Relaxed surfaces of AlFe2S4 (R3m)

Miller indices refer to the conventional cell with roughly a = 7.1 Å, c = 17.3 Å. A slab's termination, or an adsorbate's site, needn't be the most stable one. Unless it was free, the lattice is the bulk crystal's, which may come from another functional.

A (01-12) slab (6 Al, 12 Fe and 24 S atoms, net moment 23.7 μB), relaxed in r2SCAN with the first 14 atoms held:
42
Lattice="7.0136 0 0 0 7.114 0 0 0 27.9779" pbc="T T F"
Fe 3.507 1.909 12.064
Al 0 0.189 13.336
S 1.665 5.55 13.291
S 5.348 5.55 13.291
S 1.667 1.959 13.391
S 5.347 1.959 13.391
Fe 0 3.706 13.383
Al 3.507 5.622 14.635
S 0 0.316 15.764
Fe 1.7 2.03 15.804
Fe 5.313 2.03 15.804
S 0 3.764 15.811
S 3.507 0.354 15.912
S 3.507 3.735 15.914
S 1.885 1.805 8.123
S 5.128 1.805 8.123
S 2 5.321 8.221
S 5.013 5.321 8.221
Al 3.507 3.413 8.584
Fe 3.507 0 8.669
Fe 0 5.323 9.165
Al 0 1.904 9.414
S 0 7.109 10.745
S 0 3.722 10.8
Fe 2.088 5.544 10.769
Fe 4.926 5.544 10.769
S 3.507 0.179 10.896
S 3.507 3.729 10.856
Fe 0 5.576 17
S 1.842 5.631 18.244
S 5.171 5.631 18.244
S 1.832 2.104 18.33
S 5.182 2.104 18.33
Al 3.507 3.82 18.38
Fe 3.507 0.269 18.526
Al 0 2.172 19.745
Fe 1.763 5.707 20.543
Fe 5.25 5.707 20.543
S 3.507 4.091 20.731
S 3.507 0.114 20.896
S 0 0.199 20.933
S 0 4.084 20.997

A (01-12) slab (12 Al, 24 Fe and 48 S atoms, net moment 46.4 μB), relaxed in r2SCAN with the first 30 atoms held:
84
Lattice="7.114 0 0 0 14.0271 0 0 0 29.1219" pbc="T T F"
Fe 1.909 3.507 12.064
Fe 1.909 10.52 12.064
Al 0.189 0 13.336
S 5.55 1.665 13.291
S 5.55 5.348 13.291
Al 0.189 7.014 13.336
S 5.55 8.679 13.291
S 5.55 12.362 13.291
Fe 3.706 0 13.383
S 1.959 1.667 13.391
S 1.959 5.347 13.391
Fe 3.706 7.014 13.383
S 1.959 8.68 13.391
S 1.959 12.36 13.391
Al 5.622 3.507 14.635
Al 5.622 10.52 14.635
S 0.316 0 15.764
S 3.764 0 15.811
Fe 2.03 1.7 15.804
Fe 2.03 5.313 15.804
S 0.316 7.014 15.764
S 3.764 7.014 15.811
Fe 2.03 8.714 15.804
Fe 2.03 12.327 15.804
S 0.354 3.507 15.912
S 3.735 3.507 15.914
S 0.354 10.52 15.912
S 3.735 10.52 15.914
Fe 5.566 0 17.058
Fe 5.566 7.014 17.058
S 1.87 1.938 8.109
S 1.885 8.884 8.135
S 1.917 12.115 8.138
S 5.42 1.995 8.226
S 5.313 5.044 8.224
S 1.849 5.16 8.158
S 5.401 9.008 8.316
S 5.426 12.073 8.257
Al 3.513 3.548 8.582
Fe 0.029 3.658 8.619
Al 3.549 10.45 8.595
Fe 0.106 10.504 8.601
Fe 5.402 0.03 9.18
Al 1.953 0.037 9.351
Al 1.97 7.03 9.475
Fe 5.565 5.277 10.529
Fe 5.452 8.788 10.692
S 0.076 14.014 10.749
S 3.78 0.028 10.773
S 3.798 6.996 10.836
Fe 5.592 11.939 10.759
Fe 5.473 2.004 10.888
S 0.108 3.549 10.894
S 3.772 3.575 10.867
S 0.101 7.005 10.864
S 0.145 10.404 10.882
S 3.772 10.5 10.887
S 5.642 1.833 18.281
S 5.634 5.181 18.272
S 5.63 8.845 18.343
Fe 0.261 10.521 18.314
Al 3.977 10.518 18.283
S 5.628 12.195 18.342
S 2.122 1.86 18.361
Al 3.87 3.498 18.352
S 2.128 5.149 18.37
Fe 0.282 3.531 18.505
S 2.131 8.867 18.5
S 2.13 12.173 18.5
Al 2.17 0.089 19.795
Al 2.177 6.926 19.801
Fe 2.111 10.52 20.241
Fe 5.685 1.665 20.59
Fe 5.693 5.322 20.576
Fe 5.701 8.571 20.642
Fe 5.699 12.459 20.641
S 4.266 3.501 20.751
S 7.034 3.495 20.888
S 4.181 10.515 20.94
S 0.243 0.091 21.014
S 0.243 6.904 21.001
S 0.058 10.516 21.014
S 4.038 0.082 21.09
S 4.047 6.913 21.087
